Relaxed structures from a DFT study of a single Rh adatom on Rh(111) with Au in a quarter of its top layer

They can include metastable forms and reference structures, such as a clean host or a free molecule. Learned potentials proposed many of the starting structures, and made any amorphous part.

A clean slab (Au4Rh60, net moment 3.5 μB), relaxed in r2SCAN+rVV10 with the first 32 atoms held:
64
Lattice="10.7147 0 0 5.3573 9.2792 0 0 0 22.1" pbc="T T F"
Rh 1.339 0.773 2
Rh 4.018 0.773 2
Rh 6.697 0.773 2
Rh 9.375 0.773 2
Rh 2.679 3.093 2
Rh 5.357 3.093 2
Rh 8.036 3.093 2
Rh 10.715 3.093 2
Rh 4.018 5.413 2
Rh 6.697 5.413 2
Rh 9.375 5.413 2
Rh 12.054 5.413 2
Rh 5.357 7.733 2
Rh 8.036 7.733 2
Rh 10.715 7.733 2
Rh 13.393 7.733 2
Rh 2.679 1.546 4.187
Rh 5.357 1.546 4.187
Rh 8.036 1.546 4.187
Rh 10.715 1.546 4.187
Rh 4.018 3.866 4.187
Rh 6.697 3.866 4.187
Rh 9.375 3.866 4.187
Rh 12.054 3.866 4.187
Rh 5.357 6.186 4.187
Rh 8.036 6.186 4.187
Rh 10.715 6.186 4.187
Rh 13.393 6.186 4.187
Rh 6.697 8.506 4.187
Rh 9.375 8.506 4.187
Rh 12.054 8.506 4.187
Rh 14.733 8.506 4.187
Rh 4.018 2.32 6.339
Rh 6.697 2.325 6.336
Rh 9.375 2.32 6.339
Rh 12.054 2.325 6.336
Rh 5.362 4.637 6.336
Rh 8.032 4.637 6.336
Rh 10.719 4.637 6.336
Rh 13.389 4.637 6.336
Rh 6.697 6.959 6.339
Rh 9.375 6.964 6.336
Rh 12.054 6.959 6.339
Rh 14.733 6.964 6.336
Rh 8.04 9.277 6.336
Rh 10.71 9.277 6.336
Rh 13.398 9.277 6.336
Rh 16.068 9.277 6.336
Rh 4.018 0.775 8.511
Rh 9.375 0.775 8.511
Rh 2.68 3.092 8.511
Rh 5.356 3.092 8.511
Rh 8.038 3.092 8.511
Rh 10.713 3.092 8.511
Rh 6.697 5.415 8.511
Rh 12.054 5.415 8.511
Rh 5.359 7.732 8.511
Rh 8.034 7.732 8.511
Rh 10.716 7.732 8.511
Rh 13.392 7.732 8.511
Au 1.339 0.773 8.775
Au 6.697 0.773 8.775
Au 4.018 5.413 8.775
Au 9.375 5.413 8.775

A clean slab (Au4Rh60), relaxed in PBEsol with the first 32 atoms held:
64
Lattice="10.692 0 0 5.346 9.2596 0 0 0 22.0534" pbc="T T F"
Rh 1.337 0.772 1.996
Rh 4.01 0.772 1.996
Rh 6.683 0.772 1.996
Rh 9.355 0.772 1.996
Rh 2.673 3.087 1.996
Rh 5.346 3.087 1.996
Rh 8.019 3.087 1.996
Rh 10.692 3.087 1.996
Rh 4.01 5.401 1.996
Rh 6.683 5.402 1.996
Rh 9.355 5.401 1.996
Rh 12.028 5.402 1.996
Rh 5.346 7.716 1.996
Rh 8.019 7.716 1.996
Rh 10.692 7.716 1.996
Rh 13.365 7.716 1.996
Rh 2.673 1.543 4.178
Rh 5.346 1.543 4.178
Rh 8.019 1.543 4.178
Rh 10.692 1.543 4.178
Rh 4.01 3.858 4.178
Rh 6.683 3.858 4.178
Rh 9.355 3.858 4.178
Rh 12.028 3.858 4.178
Rh 5.346 6.173 4.178
Rh 8.019 6.173 4.178
Rh 10.692 6.173 4.178
Rh 13.365 6.173 4.178
Rh 6.683 8.488 4.178
Rh 9.355 8.488 4.178
Rh 12.028 8.488 4.178
Rh 14.702 8.488 4.178
Rh 4.01 2.315 6.323
Rh 6.683 2.32 6.316
Rh 9.356 2.315 6.323
Rh 12.029 2.32 6.316
Rh 5.35 4.627 6.316
Rh 8.015 4.627 6.316
Rh 10.696 4.627 6.316
Rh 13.361 4.627 6.316
Rh 6.683 6.945 6.323
Rh 9.355 6.949 6.316
Rh 12.028 6.945 6.323
Rh 14.702 6.949 6.316
Rh 8.023 9.257 6.316
Rh 10.688 9.257 6.316
Rh 13.369 9.257 6.316
Rh 16.034 9.257 6.316
Rh 4.01 0.777 8.479
Rh 9.355 0.777 8.479
Rh 2.677 3.084 8.479
Rh 5.342 3.084 8.479
Rh 8.023 3.084 8.479
Rh 10.688 3.084 8.479
Rh 6.683 5.406 8.479
Rh 12.028 5.406 8.479
Rh 5.35 7.714 8.479
Rh 8.015 7.714 8.479
Rh 10.696 7.714 8.479
Rh 13.361 7.714 8.479
Au 1.337 0.772 8.737
Au 6.683 0.772 8.737
Au 4.01 5.401 8.737
Au 9.355 5.401 8.737

A clean slab (Au4Rh60), relaxed in RPBE with the first 32 atoms held:
64
Lattice="10.9002 0 0 5.4501 9.4399 0 0 0 22.4828" pbc="T T F"
Rh 1.363 0.787 2.035
Rh 4.088 0.787 2.035
Rh 6.813 0.787 2.035
Rh 9.538 0.787 2.035
Rh 2.725 3.147 2.035
Rh 5.45 3.147 2.035
Rh 8.175 3.147 2.035
Rh 10.9 3.147 2.035
Rh 4.088 5.507 2.035
Rh 6.813 5.507 2.035
Rh 9.538 5.507 2.035
Rh 12.263 5.507 2.035
Rh 5.45 7.867 2.035
Rh 8.175 7.867 2.035
Rh 10.9 7.867 2.035
Rh 13.625 7.867 2.035
Rh 2.725 1.573 4.26
Rh 5.45 1.573 4.26
Rh 8.175 1.573 4.26
Rh 10.9 1.573 4.26
Rh 4.088 3.933 4.26
Rh 6.813 3.933 4.26
Rh 9.538 3.933 4.26
Rh 12.263 3.933 4.26
Rh 5.45 6.293 4.26
Rh 8.175 6.293 4.26
Rh 10.9 6.293 4.26
Rh 13.625 6.293 4.26
Rh 6.813 8.653 4.26
Rh 9.538 8.653 4.26
Rh 12.263 8.653 4.26
Rh 14.988 8.653 4.26
Rh 4.088 2.36 6.441
Rh 6.813 2.363 6.436
Rh 9.538 2.36 6.441
Rh 12.263 2.363 6.436
Rh 5.453 4.718 6.436
Rh 8.172 4.718 6.436
Rh 10.903 4.718 6.436
Rh 13.622 4.718 6.436
Rh 6.813 7.08 6.441
Rh 9.538 7.083 6.436
Rh 12.263 7.08 6.441
Rh 14.988 7.083 6.436
Rh 8.178 9.438 6.436
Rh 10.897 9.438 6.436
Rh 13.628 9.438 6.436
Rh 16.347 9.438 6.436
Rh 4.088 0.791 8.639
Rh 9.538 0.791 8.639
Rh 2.729 3.144 8.639
Rh 5.446 3.144 8.639
Rh 8.179 3.144 8.639
Rh 10.896 3.144 8.639
Rh 6.813 5.511 8.639
Rh 12.263 5.511 8.639
Rh 5.454 7.864 8.639
Rh 8.171 7.864 8.639
Rh 10.904 7.864 8.639
Rh 13.621 7.864 8.639
Au 1.363 0.787 8.95
Au 6.813 0.787 8.95
Au 4.088 5.507 8.95
Au 9.538 5.507 8.95
